Relaxed structures from a DFT study of one Ru atom on free-standing monolayer 1H-MoS2 with O in place of one S of the upper face

They can include metastable forms and reference structures, such as a clean host or a free molecule. Learned potentials proposed many of the starting structures, and made any amorphous part.

A slab (Mo27ORuS53), relaxed in r2SCAN+rVV10:
82
Lattice="14.2758 8.2421 0 -14.2758 8.2421 0 0 0 17" pbc="T T F"
S 14.057 8.116 6.716
S 1.596 3.048 6.816
S -10.839 8.102 6.816
S -1.595 2.744 6.992
S -4.761 2.751 7
S 4.776 2.758 7.006
S -6.327 5.487 7.007
S -3.168 5.49 7.009
S -0.016 5.54 7.004
S 3.193 5.546 7.003
S 6.342 5.503 6.998
S 9.494 5.482 6.977
S -7.877 8.235 7.003
S -4.741 8.231 7.008
S 7.915 8.243 6.995
S 11.046 8.243 6.953
S -1.584 8.253 7.007
S 1.588 8.263 7.007
S 4.757 8.265 7.008
S -6.339 10.984 6.998
S -3.18 10.976 6.995
S 0.001 10.987 7
S 3.17 10.997 7.009
S 6.355 10.987 7.007
S -1.615 13.688 6.953
S 1.578 13.732 6.992
S 4.789 13.701 7.004
Ru 1.606 0.928 7.423
Mo -0.007 3.699 8.544
Mo 3.195 3.71 8.549
Mo 7.929 6.411 8.549
Mo 11.087 6.402 8.513
Mo 12.658 9.102 8.482
Mo -9.466 9.155 8.549
Mo 9.504 9.152 8.547
Mo -4.759 11.904 8.549
Mo -1.599 11.898 8.547
Mo 3.2 14.629 8.543
Mo -0.065 14.654 8.482
Mo -3.167 3.648 8.557
Mo -6.336 3.659 8.566
Mo 6.355 3.67 8.554
Mo -7.907 6.4 8.562
Mo -4.747 6.401 8.568
Mo -1.591 6.427 8.565
Mo 1.588 6.438 8.562
Mo 4.769 6.438 8.562
Mo -6.317 9.154 8.562
Mo -3.168 9.159 8.565
Mo 0.001 9.169 8.566
Mo 3.17 9.174 8.568
Mo 6.348 9.163 8.565
Mo 1.575 11.919 8.557
Mo 4.77 11.894 8.565
Mo 1.376 0.795 9.645
O 13.998 8.082 9.724
S -1.564 2.68 10.07
S 4.767 2.753 10.091
S -6.332 5.487 10.126
S -3.163 5.478 10.122
S -0.013 5.52 10.11
S 3.191 5.53 10.112
S 6.353 5.501 10.114
S 9.523 5.499 10.096
S -7.891 8.241 10.112
S -4.742 8.236 10.124
S 7.934 8.237 10.113
S 11.106 8.227 10.076
S -1.584 8.254 10.125
S 1.586 8.258 10.126
S 4.761 8.26 10.124
S -6.336 10.995 10.114
S -3.176 10.996 10.113
S -0.008 11.005 10.115
S 3.162 11.008 10.122
S 6.356 10.987 10.125
S 9.526 10.976 10.115
S -1.598 13.748 10.076
S 4.773 13.715 10.11
S 1.539 13.791 10.07
S 1.585 2.987 10.284
S -10.897 8.122 10.284

A slab (Mo27ORuS53, net moment 2 μB), relaxed in r2SCAN+rVV10:
82
Lattice="14.2758 8.2421 0 -14.2758 8.2421 0 0 0 17" pbc="T T F"
S 10.837 8.1 6.634
S -4.765 2.788 6.885
S -1.57 2.906 6.941
S -9.498 5.483 6.891
S -6.345 5.506 6.896
S -3.17 5.539 6.94
S 6.297 5.47 6.935
S -14.2 8.219 6.854
S -11.069 8.247 6.925
S -1.583 8.248 6.933
S 1.579 8.224 6.949
S 4.724 8.204 6.927
S 7.847 8.222 6.877
S -7.932 8.252 6.925
S -4.76 8.268 6.91
S -6.38 10.987 6.922
S -3.176 10.994 6.905
S 0 10.977 6.907
S 3.177 10.964 6.897
S 6.333 10.972 6.889
S -4.81 13.681 6.878
S -1.54 13.72 6.87
S 1.61 13.712 6.892
S 4.711 2.751 6.984
S 3.141 5.446 6.999
S 0.01 5.492 7.016
S 1.527 2.708 7.125
Mo 12.473 9.081 8.045
Mo 7.908 6.399 8.449
Mo 9.466 9.15 8.381
Mo 4.762 11.892 8.449
Mo 7.916 11.903 8.441
Mo -3.186 14.63 8.37
Mo 0.064 14.645 8.444
Mo -3.208 3.724 8.502
Mo 6.332 3.654 8.507
Mo -11.066 6.39 8.46
Mo -7.924 6.403 8.461
Mo -4.777 6.444 8.465
Mo 1.588 6.431 8.547
Mo 4.741 6.396 8.515
Mo -1.588 6.455 8.523
Mo -9.499 9.14 8.512
Mo 6.316 9.146 8.459
Mo -6.345 9.165 8.477
Mo -3.174 9.18 8.474
Mo -0.005 9.172 8.488
Mo 3.17 9.157 8.483
Mo -4.773 11.895 8.461
Mo -1.583 11.921 8.452
Mo 1.602 11.886 8.454
Mo 3.159 3.641 8.588
Mo -12.583 8.998 8.596
Mo -0.045 3.78 8.696
Ru -0.666 1.256 9.819
S 11.142 8.26 9.845
O 0.477 16.16 9.795
S -6.351 5.483 10.012
S 6.357 5.497 10.049
S 9.532 5.506 9.979
S -3.233 5.571 10.045
S -7.899 8.219 10.04
S 4.755 8.247 10.045
S 7.929 8.241 9.987
S -4.762 8.266 10.03
S -6.338 10.989 10.042
S -3.169 11.019 10.02
S -0.003 11.017 10.02
S 3.184 10.993 10.021
S 6.342 10.983 10.007
S 9.484 10.961 9.984
S 1.613 13.696 10.004
S 4.78 13.706 10.015
S -1.573 13.794 9.968
S 3.177 5.5 10.11
S -10.992 8.152 10.109
S -1.601 8.296 10.056
S 1.589 8.291 10.064
S -9.494 10.967 10.092
S 1.58 2.676 10.177
S 0.007 5.644 10.154
S -1.683 3.207 10.366

A slab (Mo27ORuS53, net moment 2 μB), relaxed in r2SCAN+rVV10:
82
Lattice="14.2758 8.2421 0 -14.2758 8.2421 0 0 0 17" pbc="T T F"
S -13.995 8.209 6.778
S 7.629 8.085 6.93
S 10.736 8.123 6.915
S -10.856 8.155 6.882
S 1.689 2.733 6.978
S -1.511 2.909 6.958
S -6.267 5.442 7.019
S 6.253 5.406 7.006
S 3.152 5.484 7.006
S -3.128 5.642 6.955
S 0.039 5.589 6.982
S -7.814 8.194 6.995
S 4.648 8.212 7.017
S -4.707 8.271 7.022
S -1.559 8.316 7.018
S 1.564 8.285 7.015
S -9.477 10.945 6.988
S 6.367 10.947 7.021
S -6.328 10.961 7.011
S -3.144 11.033 7.024
S 0.007 11.045 7.011
S 3.185 10.994 7.008
S -4.836 13.686 7.024
S 1.642 13.722 6.966
S 4.86 13.676 6.98
S -1.572 13.82 6.997
S 9.61 10.889 7.082
Ru -0.641 1.213 8.424
Mo -12.399 8.997 8.432
Mo 3.216 3.633 8.544
Mo 0.069 3.786 8.531
Mo -10.993 6.38 8.508
Mo 11.038 6.392 8.547
Mo -9.411 9.097 8.536
Mo 11.393 9.691 8.533
Mo 0.102 14.748 8.476
Mo -3.099 3.947 8.568
Mo 7.782 6.323 8.574
Mo -7.852 6.367 8.558
Mo -4.711 6.44 8.58
Mo 1.592 6.449 8.572
Mo 4.699 6.371 8.578
Mo -1.547 6.489 8.576
Mo 9.074 8.875 8.567
Mo -6.293 9.147 8.576
Mo 6.216 9.098 8.581
Mo -3.135 9.205 8.584
Mo 0.006 9.221 8.579
Mo 3.126 9.175 8.58
Mo -7.939 11.841 8.569
Mo -4.769 11.886 8.576
Mo 1.612 11.936 8.556
Mo 4.791 11.879 8.563
Mo 7.968 11.855 8.574
Mo -1.558 11.989 8.565
O -13.881 8.197 9.577
S 1.646 2.641 10.031
S -1.484 2.832 10.12
S -6.286 5.446 10.124
S 6.254 5.398 10.144
S -9.458 5.465 10.105
S 0.042 5.543 10.138
S 3.142 5.45 10.127
S -10.959 8.165 10.103
S -7.854 8.195 10.122
S 4.647 8.21 10.145
S -4.715 8.271 10.141
S -1.554 8.31 10.145
S 1.563 8.278 10.142
S -9.504 10.921 10.112
S 9.613 10.883 10.051
S -6.336 10.964 10.139
S 3.177 11.019 10.128
S 6.358 10.961 10.125
S -3.134 11.05 10.131
S 0.016 11.07 10.125
S -4.815 13.702 10.109
S 1.625 13.803 10.068
S -1.529 13.891 10.07
S -3.122 5.628 10.198
S 7.646 8.087 10.222
S 10.785 8.135 10.17

A slab (Mo27ORuS53), relaxed in r2SCAN+rVV10:
82
Lattice="14.2758 8.2421 0 -14.2758 8.2421 0 0 0 17" pbc="T T F"
S 0.448 16.058 6.602
S -1.736 3.379 6.717
S 1.574 2.738 6.895
Ru -0.783 1.398 7.048
S 0.003 5.709 7.005
S -10.929 8.16 6.966
S 3.176 5.524 7.06
S 6.352 5.5 7.122
S -3.258 5.629 7.138
S -7.883 8.225 7.129
S 4.755 8.248 7.141
S 1.59 8.3 7.138
S -9.487 10.982 7.052
S -6.338 10.987 7.144
S 9.474 10.991 7.139
S 1.643 13.59 7.088
S -1.601 13.692 7.126
S 4.807 13.686 7.122
S -6.347 5.501 7.167
S 7.926 8.243 7.161
S -4.766 8.277 7.178
S -1.61 8.311 7.154
S 11.171 8.287 7.247
S -3.178 10.995 7.174
S -0.007 10.983 7.168
S 3.189 10.967 7.162
S 6.341 10.978 7.161
S -4.759 13.732 7.157
Mo -12.633 9 8.343
Mo -0.059 3.81 8.4
Mo 3.143 3.636 8.539
Mo -3.227 3.737 8.625
Mo 1.584 6.433 8.636
Mo -9.514 9.145 8.621
Mo 0.062 14.613 8.557
Mo 3.197 14.626 8.619
Mo 6.324 3.658 8.663
Mo -7.936 6.408 8.704
Mo 4.744 6.395 8.664
Mo 7.924 6.404 8.705
Mo -4.789 6.455 8.737
Mo -1.594 6.463 8.668
Mo 6.331 9.146 8.712
Mo -6.356 9.172 8.718
Mo -3.184 9.183 8.74
Mo -0.004 9.168 8.721
Mo 3.178 9.152 8.715
Mo 9.497 9.176 8.718
Mo -4.774 11.905 8.717
Mo -1.585 11.908 8.723
Mo 1.602 11.872 8.719
Mo 4.763 11.892 8.717
Mo 7.918 11.906 8.717
Mo -3.173 14.629 8.72
Mo 12.681 8.957 8.945
O 0.115 16.407 9.552
S 1.469 2.639 9.927
S -1.544 2.787 10.1
S 0.003 5.454 10.146
S -11.187 8.255 10.108
S 4.676 2.742 10.16
S -4.745 2.777 10.249
S 3.134 5.417 10.163
S -3.168 5.51 10.239
S 6.313 5.476 10.233
S -7.978 8.258 10.241
S 4.734 13.749 10.244
S -1.511 13.785 10.232
S 1.584 13.776 10.201
S -6.369 5.499 10.281
S -1.587 8.243 10.276
S 1.588 8.213 10.251
S 4.748 8.2 10.258
S 7.907 8.237 10.264
S -4.781 8.274 10.3
S -6.391 11.006 10.261
S -3.18 11.016 10.291
S 0.001 10.991 10.285
S 3.182 10.977 10.286
S 6.34 10.976 10.277
S -4.773 13.721 10.269
S 10.959 8.152 10.398

A slab (Mo27ORuS53, net moment 4 μB), relaxed in r2SCAN+rVV10:
82
Lattice="14.2758 8.2421 0 -14.2758 8.2421 0 0 0 17" pbc="T T F"
S -0.11 16.402 5.889
S 1.544 13.746 7.786
S -1.491 2.695 7.868
S -4.703 2.757 7.886
S 4.765 2.803 7.936
S 1.662 2.934 7.88
S -9.511 5.51 7.861
S -6.337 5.516 7.893
S -3.146 5.491 7.897
S 6.372 5.525 7.918
S 0.02 5.561 7.909
S 3.216 5.583 7.921
Mo -13.605 7.983 7.857
S -4.767 8.246 7.915
S 11.212 8.24 7.859
S -11.201 8.284 7.883
S -7.965 8.284 7.907
S -1.593 8.262 7.916
S 1.602 8.283 7.907
S 4.804 8.283 7.905
S 7.993 8.261 7.895
S -6.347 11.007 7.922
S -3.193 10.974 7.922
S -0.028 10.979 7.916
S 3.182 11.007 7.888
S 6.38 11.011 7.883
S -1.613 13.649 7.887
S -4.742 13.738 7.91
Mo -1.418 0.835 9.357
Mo -3.102 3.643 9.436
Mo -6.311 3.678 9.439
Mo 0.07 3.719 9.448
Mo -7.951 6.436 9.439
Mo 9.605 9.168 9.433
Mo 1.576 11.919 9.438
Mo 4.777 11.932 9.432
Mo -3.126 14.648 9.444
Mo 3.129 14.613 9.395
Ru 1.743 1.324 9.495
Mo 6.357 3.697 9.483
Mo 3.193 3.785 9.505
Mo -4.748 6.406 9.456
Mo -1.583 6.431 9.462
Mo 7.966 6.437 9.463
Mo 1.615 6.474 9.472
Mo 4.804 6.471 9.476
Mo -9.552 9.194 9.473
Mo -6.361 9.168 9.468
Mo -3.188 9.157 9.48
Mo 0.005 9.17 9.471
Mo 3.2 9.193 9.454
Mo 6.4 9.194 9.45
Mo -4.757 11.908 9.48
Mo -1.621 11.873 9.495
Mo -0.052 14.475 9.451
O -14.085 8.215 10.151
S -1.472 2.657 10.964
S -4.697 2.752 10.985
S 4.77 2.777 11.039
S -9.549 5.525 10.98
S -6.351 5.505 10.996
S -3.149 5.467 11.006
S 0.009 5.543 11.011
S 6.384 5.538 11.033
S 9.547 5.523 11.013
S -4.777 8.227 11.023
S -11.195 8.275 10.963
S -7.967 8.259 11.013
S -1.587 8.251 11.028
S 1.613 8.292 11.027
S 4.809 8.308 11.017
S 8.009 8.279 11.003
S 11.261 8.254 10.965
S -6.344 10.997 11.034
S 0.013 10.996 11.021
S 3.184 11.026 10.993
S 6.376 11.025 10.997
S 1.592 13.738 11.015
S 1.603 2.945 11.111
S 3.213 5.608 11.051
S -3.201 10.971 11.054
S -1.635 13.717 11.085

A slab (Mo27ORuS53, net moment 4 μB), relaxed in r2SCAN+rVV10:
82
Lattice="14.2758 8.2421 0 -14.2758 8.2421 0 0 0 17" pbc="T T F"
S 14.058 8.121 6.716
S 1.597 3.053 6.816
S -10.837 8.106 6.816
S -1.594 2.748 6.992
S -4.76 2.756 7.001
S 4.777 2.763 7.006
S -6.325 5.492 7.008
S -3.167 5.494 7.01
S -0.015 5.545 7.005
S 6.343 5.508 6.999
S 9.495 5.487 6.978
S 3.194 5.551 7.004
S -7.876 8.24 7.004
S -4.739 8.235 7.009
S 7.916 8.248 6.996
S 11.047 8.248 6.954
S -1.582 8.258 7.008
S 1.589 8.268 7.008
S 4.758 8.27 7.009
S -6.338 10.989 6.999
S -3.179 10.981 6.996
S 0.002 10.991 7.001
S 3.171 11.002 7.01
S 6.356 10.992 7.008
S -1.614 13.692 6.954
S 1.579 13.737 6.992
S 4.791 13.706 7.005
Ru 1.608 0.933 7.422
Mo -0.006 3.704 8.544
Mo 3.196 3.715 8.549
Mo 11.089 6.407 8.514
Mo 12.659 9.107 8.482
Mo -9.465 9.159 8.549
Mo 9.505 9.156 8.548
Mo -1.597 11.903 8.547
Mo 3.201 14.634 8.544
Mo -0.063 14.659 8.482
Mo -6.335 3.664 8.567
Mo -3.166 3.653 8.558
Mo 6.356 3.675 8.554
Mo -7.906 6.404 8.563
Mo -4.745 6.406 8.57
Mo -1.59 6.432 8.566
Mo 1.589 6.442 8.563
Mo 4.77 6.442 8.563
Mo 7.93 6.416 8.55
Mo -6.316 9.159 8.563
Mo -3.166 9.164 8.566
Mo 0.002 9.173 8.567
Mo 3.171 9.179 8.57
Mo 6.349 9.167 8.566
Mo -4.758 11.909 8.55
Mo 1.576 11.923 8.558
Mo 4.771 11.899 8.566
Mo 1.378 0.8 9.644
O 14 8.088 9.723
S -1.562 2.685 10.071
S 4.768 2.757 10.091
S -6.331 5.492 10.127
S -3.161 5.482 10.123
S -0.011 5.524 10.11
S 3.192 5.535 10.112
S 6.354 5.505 10.114
S 9.525 5.504 10.097
S -7.89 8.246 10.112
S -4.741 8.241 10.125
S 7.935 8.241 10.114
S 11.108 8.232 10.076
S -1.583 8.259 10.126
S 1.587 8.263 10.127
S 4.762 8.265 10.125
S -6.335 11 10.114
S -3.175 11.001 10.114
S -0.006 11.01 10.116
S 3.163 11.013 10.123
S 6.357 10.991 10.126
S 9.527 10.981 10.116
S 4.775 13.72 10.11
S -1.597 13.753 10.076
S 1.54 13.796 10.071
S 1.586 2.992 10.284
S -10.895 8.127 10.284

A slab (Mo27ORuS53, net moment 4 μB), relaxed in r2SCAN+rVV10:
82
Lattice="14.2758 8.2421 0 -14.2758 8.2421 0 0 0 17" pbc="T T F"
S 10.925 8.18 5.912
S -14.083 8.201 7.691
S -1.626 2.662 7.834
S 1.654 2.716 7.847
S -9.468 5.479 7.841
S -6.324 5.502 7.849
S -3.159 5.497 7.832
S 0.022 5.463 7.847
S 9.546 5.589 7.836
S -10.989 8.237 7.818
S -7.872 8.265 7.85
S -4.723 8.264 7.845
Mo 11.179 9.009 7.848
S -3.137 11.034 7.844
S 0.018 11.003 7.844
S 9.512 10.965 7.779
S 1.646 13.709 7.823
S -1.554 13.825 7.806
S 3.193 5.485 7.875
S 6.358 5.512 7.888
S -1.565 8.239 7.851
S 1.591 8.233 7.869
S 4.739 8.23 7.894
S 7.847 8.25 7.891
S -9.47 11.004 7.861
S -6.302 11.032 7.856
S 3.186 10.971 7.87
S 6.323 10.96 7.888
Mo 11.142 6.521 9.347
Mo 0.104 14.722 9.336
Ru -1.087 0.868 9.368
Mo 0.029 3.616 9.388
Mo 3.204 3.643 9.419
Mo -6.351 3.668 9.41
Mo -3.228 3.664 9.381
Mo -11.044 6.408 9.383
Mo -7.898 6.426 9.401
Mo -4.729 6.422 9.399
Mo -1.57 6.384 9.398
Mo 1.59 6.389 9.418
Mo 4.755 6.404 9.449
Mo 7.945 6.439 9.438
Mo -12.597 9.069 9.363
Mo 3.159 9.148 9.441
Mo -9.457 9.166 9.409
Mo -6.294 9.186 9.407
Mo -3.141 9.183 9.399
Mo 0.006 9.166 9.409
Mo -7.896 11.916 9.424
Mo 1.603 11.908 9.406
Mo 4.764 11.909 9.424
Mo -4.71 11.968 9.399
Mo -1.549 11.97 9.385
Mo 6.29 9.138 9.479
Mo 9.301 9.236 9.488
O -14.003 8.135 10.513
S 11.26 8.44 10.67
S -1.54 2.656 10.896
S 1.602 2.674 10.944
S 9.609 5.58 10.944
S -3.125 11.044 10.943
S 1.612 13.772 10.933
S -1.528 13.869 10.903
S -4.786 2.816 11.006
S 0.008 5.438 10.954
S -9.486 5.51 10.963
S -6.328 5.511 10.955
S -3.154 5.473 10.954
S 3.166 5.467 10.988
S 6.368 5.489 10.99
S -11.042 8.221 10.959
S -1.575 8.234 10.954
S 1.563 8.228 10.98
S 4.709 8.223 11.024
S -7.874 8.257 10.964
S -4.716 8.26 10.958
S -9.479 10.987 10.978
S -6.281 11.027 10.964
S 0 11.022 10.956
S 3.168 11 10.982
S 6.339 11.011 10.989
S 7.855 8.2 11.088

A slab (Mo27ORuS53, net moment 2 μB), relaxed in r2SCAN+rVV10:
82
Lattice="14.2758 8.2421 0 -14.2758 8.2421 0 0 0 17" pbc="T T F"
S -14.063 8.154 5.864
S 7.837 8.206 6.027
S -1.598 2.716 6.138
S 1.639 2.749 6.069
S -4.796 2.829 6.119
S -9.449 5.49 6.124
S 0.002 5.473 6.137
S 3.172 5.492 6.123
S 6.36 5.493 6.13
S 9.575 5.56 6.14
S -10.96 8.227 6.054
S 4.706 8.228 6.11
S -7.848 8.256 6.149
S -9.461 11.001 6.118
S 3.178 10.984 6.138
S 6.349 11.009 6.143
S 1.64 13.698 6.096
S -1.561 13.806 6.133
S -6.315 5.511 6.179
S -3.165 5.483 6.176
S -1.58 8.24 6.181
S 1.562 8.237 6.15
S -4.712 8.259 6.183
S -6.282 11.02 6.159
S -3.13 11.03 6.181
S -0.004 11.005 6.16
S 11.191 8.436 6.331
Ru -1.105 0.852 7.489
Mo -12.596 9.083 7.547
Mo 0.025 3.605 7.646
Mo -11.046 6.411 7.644
Mo 9.297 9.236 7.617
Mo 0.108 14.732 7.602
Mo 3.201 3.646 7.662
Mo -6.346 3.67 7.727
Mo -3.221 3.658 7.734
Mo -7.898 6.428 7.715
Mo -4.729 6.422 7.743
Mo -1.571 6.382 7.725
Mo 1.588 6.389 7.696
Mo 4.753 6.405 7.677
Mo 7.943 6.441 7.671
Mo 11.138 6.527 7.691
Mo 3.157 9.149 7.693
Mo 6.289 9.141 7.652
Mo -9.457 9.168 7.672
Mo -6.295 9.188 7.725
Mo -3.141 9.186 7.74
Mo 0.004 9.169 7.722
Mo -7.898 11.918 7.692
Mo 1.602 11.91 7.693
Mo 4.765 11.911 7.692
Mo -4.712 11.969 7.715
Mo -1.549 11.98 7.717
O -14.017 8.191 8.683
S -1.566 2.574 9.207
S 1.611 2.646 9.17
S 0.023 5.415 9.24
S -9.506 5.505 9.244
S 3.182 5.465 9.236
S 6.362 5.512 9.231
S 9.573 5.608 9.248
S -11.075 8.239 9.192
S 4.737 8.229 9.239
S 7.858 8.249 9.226
Mo 11.225 8.961 9.189
S -9.492 10.994 9.234
S 6.319 10.966 9.242
S 1.616 13.788 9.205
S -1.517 13.925 9.228
S -6.333 5.506 9.286
S -3.148 5.48 9.296
S -1.562 8.234 9.283
S 1.587 8.226 9.26
S -7.899 8.269 9.263
S -4.726 8.269 9.296
S 9.538 10.945 9.342
S -6.304 11.042 9.267
S 0.018 11.03 9.27
S 3.177 10.992 9.25
S -3.129 11.059 9.278
S 10.961 8.169 11.136
